Relaxed structures from a DFT study of one CH4 molecule in phosphosilicate glass with one P to eight Si (modelled as Si32P4O74)

They can include metastable forms, forms that only their symmetry keeps from distorting, and reference structures, such as a clean host or a free molecule. Many lattices were held, and may come from another functional. Learned potentials proposed many of the starting structures, and made any amorphous part.

A cell of the film with one added CH4 (1 C, 4 H, 74 O, 4 P and 32 Si atoms), relaxed in r2SCAN+rVV10:
115
Lattice="11.5615 0.1275 0.0346 0.1273 11.7925 -0.2104 0.0342 -0.2102 11.7808" pbc="T T T"
O 10.94 10.471 -0.139
O 4.822 10.44 0.246
O 9.952 3.716 0.336
O 9.401 8.362 0.276
O 1.812 10.647 0.886
O 3.679 3.721 1.3
O 11.038 6.605 1.296
O 1.543 5.231 1.539
O 5.718 8.2 1.594
Si 5.049 9.682 1.622
Si 9.785 7.625 1.657
Si 9.83 3.503 1.927
O 3.897 6.343 2.045
Si 3.054 4.969 2.145
O 8.621 6.69 2.23
P 0.26 5.647 2.343
O 9.999 1.983 2.4
O 8.378 4.051 2.358
O 3.631 9.457 2.367
Si 2.217 10.243 2.389
O 6.034 10.74 2.395
O 11.025 4.422 2.546
O 6.312 5.705 2.565
Si 5.292 6.96 2.577
O 10.178 8.648 2.801
O 10.617 11.239 2.779
Si 7.859 5.47 2.947
O 1.031 9.366 3.006
O 2.496 11.551 3.282
Si 11.048 9.815 3.439
Si 10.37 0.935 3.583
O 0.472 6.325 3.611
O 2.89 4.654 3.703
O 8.129 10.16 3.746
P 6.808 10.77 3.743
O 0.249 1.2 4.144
O 5.278 7.555 4.09
O 2.701 2.194 4.243
O 6.669 0.51 4.312
Si 1.803 0.882 4.474
O 8.095 5.397 4.543
O 5.798 10.102 4.731
O 9.248 1.023 4.753
Si 2.381 3.653 4.847
O 10.965 9.953 5.052
Si 7.749 1.33 5.239
O 7.47 2.915 5.207
O 0.824 3.728 5.262
Si 5.592 8.576 5.297
Si 8.303 4.248 5.676
O 9.861 3.861 5.796
O 1.808 9.13 5.781
O 1.942 0.486 6.031
O 2.844 6.588 6.136
O 6.9 8.149 6.127
O 3.235 3.954 6.181
H 4.457 0.051 6.25
O 4.346 8.695 6.29
Si 0.347 9.62 6.315
Si 11.295 3.487 6.44
Si 2.849 8.162 6.541
O 7.408 0.755 6.745
O 11.46 1.953 6.939
Si 3.534 5.346 6.926
O 7.687 4.834 7.044
O 5.14 5.494 6.973
C 4.646 11.678 7.112
O 0.371 10.984 7.212
Si 0.942 0.658 7.302
O 11.399 8.56 7.297
H 5.563 11.139 7.339
H 3.792 11.079 7.426
O 9.053 7.598 7.49
Si 7.516 8.034 7.614
O 11.607 4.403 7.726
H 4.508 0.841 7.846
Si 6.447 5.39 7.909
O 8.886 2.349 7.972
P 7.871 1.316 8.135
O 2.486 8.274 8.098
Si 10.389 7.898 8.334
O 2.953 5.308 8.416
O 7.42 9.416 8.42
O 6.751 6.881 8.455
O 1.773 1.059 8.641
O 8.213 0.033 8.936
O 6.591 1.865 8.884
O 10.949 6.554 8.988
O 6.194 4.448 9.194
Si 11.292 5.004 9.169
Si 7.569 10.6 9.491
O 10.133 8.892 9.568
Si 2.689 8.476 9.665
O 10.008 4.253 9.84
O 4.177 9.1 9.844
Si 2.494 5.484 9.941
O 6.088 11.039 9.904
Si 6.526 3.093 9.983
O 1.027 4.803 10.101
Si 2.229 0.873 10.188
O 3.478 -0.142 10.334
O 1.562 9.466 10.25
O 10.02 1.707 10.379
O 2.518 7.038 10.382
Si 4.677 10.513 10.457
P 9.536 3.035 10.699
O 7.961 3.207 10.754
O 8.394 10.237 10.829
O 2.736 2.252 10.876
O 3.567 4.736 10.865
O 0.982 0.232 10.99
O 5.346 2.798 11.046
Si 9.756 9.383 11.051
Si 0.956 10.515 11.329
Si 3.842 3.272 11.473

A cell of the film with one added CH4 (1 C, 4 H, 74 O, 4 P and 32 Si atoms), relaxed in r2SCAN+rVV10:
115
Lattice="11.5615 0.1275 0.0346 0.1273 11.7925 -0.2104 0.0342 -0.2102 11.7808" pbc="T T T"
O 4.952 10.486 0.21
O 9.38 8.429 0.285
O 10.017 3.48 0.411
H 0.996 2.705 0.595
O 1.767 10.671 0.809
O 3.634 3.801 1.24
O 10.971 6.652 1.319
H 0.382 1.271 1.421
H 2.128 1.591 1.41
C 1.142 2.049 1.449
O 1.477 5.284 1.55
O 5.695 8.219 1.594
Si 5.036 9.706 1.596
Si 9.73 7.689 1.672
Si 9.769 3.521 1.999
Si 2.997 5.008 2.133
O 3.849 6.382 2.078
O 8.308 4.153 2.243
O 8.536 6.785 2.234
O 3.578 9.476 2.249
Si 2.175 10.272 2.31
H 1.054 2.621 2.368
P 0.201 5.704 2.367
O 5.926 10.764 2.466
O 10.93 4.504 2.593
Si 5.236 7.018 2.612
O 9.852 2.071 2.675
O 6.256 5.766 2.677
O 10.142 8.693 2.824
O 10.581 11.287 2.849
Si 7.826 5.531 2.949
O 1 9.397 2.95
O 2.459 11.574 3.21
Si 11.038 9.843 3.454
O 0.439 6.383 3.63
Si 10.327 0.948 3.745
O 2.829 4.628 3.672
O 8.076 10.164 3.696
P 6.773 10.808 3.764
O 5.189 7.693 4.093
O 6.677 0.555 4.288
O 0.233 1.177 4.266
O 2.697 2.177 4.287
Si 1.811 0.854 4.482
O 8.169 5.387 4.521
O 5.824 10.195 4.848
O 9.234 0.944 4.947
Si 2.399 3.649 4.866
O 11.016 9.928 5.073
O 7.488 2.93 5.186
Si 7.713 1.342 5.285
Si 5.608 8.641 5.33
O 0.867 3.746 5.363
Si 8.34 4.246 5.668
O 9.888 3.811 5.79
O 1.869 9.096 5.778
O 2.02 0.387 6.013
O 3.341 3.971 6.132
O 2.994 6.606 6.112
O 6.938 8.094 6.056
Si 0.411 9.584 6.324
O 4.414 8.765 6.391
Si 11.301 3.435 6.484
Si 2.927 8.165 6.562
O 7.237 0.795 6.77
O 11.514 1.892 6.941
O 7.707 4.857 7.018
Si 3.563 5.334 6.95
O 5.146 5.442 7.198
O 0.444 10.941 7.233
Si 1.018 0.608 7.278
O 11.473 8.528 7.316
O 9.141 7.537 7.403
Si 7.613 8.015 7.521
O 11.497 4.299 7.82
O 8.791 2.384 7.93
Si 6.542 5.399 7.99
P 7.779 1.353 8.132
O 2.525 8.226 8.109
O 7.579 9.444 8.243
O 2.77 5.281 8.342
Si 10.434 7.853 8.315
O 6.852 6.921 8.444
O 1.915 1.055 8.553
O 8.186 0.09 8.929
O 6.522 1.893 8.922
O 10.991 6.522 9.002
Si 11.25 4.963 9.241
O 6.443 4.501 9.326
Si 7.583 10.574 9.374
O 10.115 8.836 9.545
Si 2.654 8.404 9.685
O 6.056 10.894 9.705
Si 2.438 5.424 9.904
O 9.953 4.32 10.003
O 4.144 8.98 9.958
O 3.638 11.556 10.043
Si 2.318 0.835 10.102
Si 6.604 3.087 10.06
O 10.226 1.761 10.209
O 0.998 4.713 10.154
O 1.511 9.4 10.216
O 2.436 6.966 10.38
Si 4.7 10.425 10.417
P 9.614 2.968 10.728
O 3.605 4.702 10.729
O 8.364 10.225 10.742
O 1.026 0.199 10.832
O 2.874 2.195 10.789
O 8.038 2.99 10.829
Si 9.734 9.395 11.002
O 5.423 2.853 11.128
Si 0.935 10.518 11.235
Si 3.882 3.285 11.435
O 10.937 10.325 11.549

A cell of the film with one added CH4 (1 C, 4 H, 74 O, 4 P and 32 Si atoms), relaxed in r2SCAN+rVV10:
115
Lattice="11.5615 0.1275 0.0346 0.1273 11.7925 -0.2104 0.0342 -0.2102 11.7808" pbc="T T T"
O 5.048 10.428 0.184
O 9.892 3.415 0.334
O 9.397 8.408 0.346
H 0.984 2.687 0.602
O 1.72 10.676 0.775
O 3.678 3.711 1.252
O 11.04 6.625 1.313
H 0.434 1.219 1.419
H 2.168 1.578 1.353
C 1.175 2.013 1.435
O 1.541 5.232 1.536
O 5.747 8.184 1.609
Si 5.074 9.66 1.58
Si 9.766 7.616 1.691
Si 9.794 3.473 1.969
O 3.911 6.32 2.04
Si 3.059 4.951 2.119
O 3.577 9.423 2.136
O 8.351 4.077 2.34
P 0.256 5.65 2.343
Si 2.197 10.249 2.254
H 1.105 2.564 2.368
O 8.626 6.732 2.374
O 10.983 4.444 2.511
O 5.904 10.733 2.494
O 9.94 2.009 2.593
Si 5.282 6.969 2.604
O 6.306 5.726 2.689
O 10.204 8.631 2.832
O 10.589 11.229 2.787
O 1.043 9.391 2.948
Si 7.866 5.477 3.004
O 2.549 11.541 3.151
Si 11.069 9.808 3.431
O 0.488 6.29 3.627
Si 10.379 0.891 3.683
O 2.911 4.59 3.669
O 8.053 10.071 3.705
P 6.764 10.743 3.788
O 5.177 7.642 4.085
O 0.289 1.076 4.223
O 6.706 0.482 4.343
O 2.735 2.135 4.268
Si 1.874 0.793 4.44
O 8.139 5.323 4.593
Si 2.407 3.607 4.83
O 9.291 0.914 4.884
O 5.799 10.142 4.866
O 11.019 9.937 5.047
O 0.845 3.696 5.226
Si 7.781 1.259 5.304
O 7.513 2.843 5.255
Si 5.586 8.581 5.33
Si 8.351 4.173 5.713
O 9.903 3.754 5.823
O 1.834 9.048 5.768
O 2.087 0.315 5.97
O 2.914 6.554 6.105
O 6.924 8.055 6.053
O 3.249 3.917 6.169
Si 0.388 9.57 6.31
Si 11.36 3.412 6.431
O 4.383 8.686 6.385
Si 2.885 8.113 6.552
O 7.421 0.689 6.809
O 0.059 1.755 6.871
Si 3.582 5.306 6.901
O 5.192 5.425 6.925
O 7.741 4.744 7.095
Si 1.092 0.569 7.232
O 0.465 10.933 7.207
O 11.395 8.549 7.311
O 9.097 7.473 7.435
Si 7.571 7.962 7.529
O 0.085 4.188 7.694
Si 6.476 5.349 7.895
O 9.018 2.214 8.044
O 2.475 8.193 8.098
P 7.923 1.266 8.18
Si 10.401 7.82 8.318
O 7.531 9.387 8.262
O 3.004 5.301 8.394
O 6.774 6.854 8.404
O 1.981 0.986 8.526
O 6.622 1.856 8.857
O 8.245 0.008 9.029
O 11.019 6.489 8.954
O 6.17 4.437 9.19
Si 11.345 4.94 9.161
Si 7.552 10.508 9.402
O 10.075 8.767 9.572
Si 2.634 8.413 9.666
O 6.03 10.916 9.665
O 10.122 4.114 9.856
Si 2.527 5.444 9.918
O 4.113 9.02 9.91
Si 6.519 3.076 9.956
Si 2.302 0.829 10.102
O 1.083 4.722 10.082
O 1.479 9.405 10.186
O 3.621 11.579 10.173
O 2.467 6.984 10.392
Si 4.702 10.431 10.423
O 7.985 3.121 10.661
O 0.958 0.209 10.775
O 2.806 2.225 10.754
O 3.622 4.717 10.829
O 8.289 10.115 10.78
O 5.374 2.754 11.042
Si 9.695 9.336 11.026
P 9.15 4.087 11.067
Si 0.888 10.519 11.199
Si 3.869 3.248 11.431
O 8.701 5.398 11.521
O 10.885 10.335 11.496

A cell of the film (74 O, 4 P and 32 Si atoms), relaxed in r2SCAN+rVV10:
110
Lattice="11.5615 0.1275 0.0346 0.1273 11.7925 -0.2104 0.0342 -0.2102 11.7808" pbc="T T T"
O 9.851 3.396 0.237
O 5.02 10.484 0.216
O 9.357 8.357 0.331
O 1.729 10.707 0.854
O 11.035 6.554 1.213
O 3.702 3.688 1.29
O 1.622 5.302 1.446
O 5.787 8.194 1.58
Si 5.112 9.671 1.585
Si 9.805 7.578 1.662
Si 9.882 3.42 1.872
O 3.986 6.319 2.001
Si 3.101 4.977 2.099
P 0.295 5.6 2.229
O 3.632 9.441 2.188
O 11.167 4.309 2.321
Si 2.254 10.272 2.317
O 10.065 1.932 2.424
O 8.496 4.051 2.387
O 8.708 6.718 2.433
O 6.004 10.709 2.476
O 6.384 5.697 2.575
Si 5.365 6.949 2.558
O 10.316 8.614 2.751
O 10.639 11.197 2.774
Si 7.922 5.447 2.99
O 1.121 9.403 3.03
O 2.621 11.567 3.205
Si 11.119 9.787 3.43
O 0.427 6.22 3.537
Si 10.431 0.882 3.603
O 2.879 4.682 3.655
O 8.126 10.041 3.734
P 6.829 10.701 3.791
O 5.279 7.572 4.064
O 0.324 1.096 4.165
O 2.704 2.221 4.181
O 6.746 0.438 4.354
Si 1.905 0.855 4.436
O 8.063 5.309 4.596
O 9.322 0.974 4.782
Si 2.367 3.673 4.792
O 5.84 10.084 4.835
O 11.007 9.908 5.044
O 0.81 3.75 5.211
Si 7.822 1.246 5.282
O 7.487 2.816 5.261
Si 5.62 8.529 5.318
Si 8.301 4.162 5.709
O 9.859 3.769 5.808
O 1.84 9.098 5.805
O 2.111 0.46 5.995
O 3.217 3.946 6.136
O 2.84 6.576 6.144
O 6.938 8.032 6.095
O 4.389 8.651 6.338
Si 0.381 9.612 6.314
Si 11.323 3.47 6.416
Si 2.879 8.14 6.576
O 7.522 0.654 6.792
O 0.041 1.823 6.867
Si 3.534 5.319 6.903
O 5.142 5.476 6.918
O 7.681 4.716 7.094
Si 1.079 0.647 7.241
O 0.454 11.004 7.159
O 11.389 8.616 7.344
O 9.103 7.475 7.49
Si 7.567 7.939 7.578
O 11.566 4.402 7.703
Si 6.421 5.337 7.888
O 9.041 2.196 8.098
O 2.506 8.251 8.132
P 7.945 1.244 8.184
O 7.5 9.355 8.327
O 2.966 5.26 8.398
O 6.77 6.817 8.434
Si 10.407 7.873 8.352
O 1.897 1.033 8.594
O 6.61 1.833 8.802
O 11.068 6.569 9.001
O 8.226 -0.013 9.05
O 6.065 4.398 9.152
Si 11.294 4.992 9.157
Si 7.529 10.5 9.444
O 10.059 8.83 9.59
Si 2.63 8.396 9.715
O 6.004 10.917 9.692
O 10.007 4.235 9.814
Si 6.447 3.041 9.911
Si 2.483 5.398 9.922
O 4.109 8.995 9.994
O 1.028 4.69 10.073
O 3.568 11.554 10.142
Si 2.228 0.808 10.164
O 1.478 9.369 10.283
O 2.452 6.942 10.388
Si 4.671 10.438 10.448
O 7.909 3.14 10.618
O 0.9 0.174 10.85
O 3.558 4.646 10.835
O 8.269 10.129 10.83
O 2.699 2.158 10.928
O 5.3 2.682 10.988
P 9.065 4.107 11.043
Si 9.671 9.334 11.066
Si 0.873 10.487 11.29
Si 3.822 3.193 11.468
O 8.595 5.375 11.59
O 10.877 10.282 11.595
